Hexagonal V2CPb from first principles

V2CPb was derived from V2CSn (P63/mmc; itself a constructed crystal) by replacing Sn by Pb.

We optimised the atoms and lattice with plane-wave r2SCAN in our DFT code, keeping the symmetry. For comparison we relaxed it with the hybrid HSE06 (our DFT code), PBEsol (our DFT code) and the machine-learned potential PET-OMat-S.

Computing times, on virtual CPUs of a shared Intel Xeon server
Method | k-points | One run
r2SCAN (our DFT code) | 13×13×3 | 60 s on 1 CPU
PBEsol (our DFT code) | 13×13×3 | 37 s on 1 CPU
LAK (VASP) | 13×13×3 | not given
mBEEF (VASP) | 13×13×3 | not given
HISS (our DFT code) | 11×11×3 | 40 s on 6 CPUs
HSE06 (our DFT code) | 11×11×3 | 43 s on 6 CPUs
PET-OMat-S | n/a | under 1 s on 1 CPU
PBEsol+DMFT (w2dynamics) | 16×16×4 | not given
One run is the wall time to compute the 8-atom cell from scratch, at fixed geometry with those k-points, plus any analysis of its bands, orbitals and charges, which differs between methods. DMFT's k-points and times are for primitive cells, which can have fewer atoms, and one run covers its bands and all the iterations of its loop.

The formation energy's elemental references include diamond-cubic C. HSE06 tends to make a metal's bands too wide and its moments too large, so a GGA is often nearer to measurement. The density of states is a broadened average over interpolated bands, and can be 20% or more from the value at the Fermi level itself.

data_V2CPb
_symmetry_space_group_name_H-M 'P63/mmc'
_symmetry_Int_Tables_number 194
_cell_length_a 3.187
_cell_length_b 3.187
_cell_length_c 13.003
_cell_angle_alpha 90
_cell_angle_beta 90
_cell_angle_gamma 120
loop_
_atom_site_label
_atom_site_fract_x
_atom_site_fract_y
_atom_site_fract_z
C1 0 0 0
V1 0.6667 0.3333 0.0699
Pb1 0.3333 0.6667 0.25

At 0 K, r2SCAN finds no imaginary vibration at the zone centre.

Property | r2SCAN | HSE06 | PBEsol | PET-OMat-S
Formation energy (eV/atom) | −0.285 | −0.291 | −0.260 | −0.205
Volume per atom (Å³) | 14.30 | 14.14 | 13.94 | 14.50
Bulk modulus (GPa) | n/a | 134 | 140 | 110
Density of states at E_F (states/eV per atom) | 0.55 | 0.27 | 0.63 | n/a
Shear modulus (GPa) | n/a | 58 | 73 | 56
Debye temperature from elasticity (K) | n/a | 342 | 380 | 335
Highest phonon at Γ (cm⁻¹) | 675 | 698 | 699 | 640

It has no band gap in r2SCAN, and the states at the Fermi level are mainly V d. It has none in HISS or HSE06 either. Dynamical mean-field theory (PBEsol+DMFT in w2dynamics; U = 4.9 eV and J = 0.64 eV on V d) describes the paramagnet at 600 K. Such results depend on U and J. The paramagnet is a Fermi liquid. It has a mass enhancement of 1.2 and no large unscreened d moment.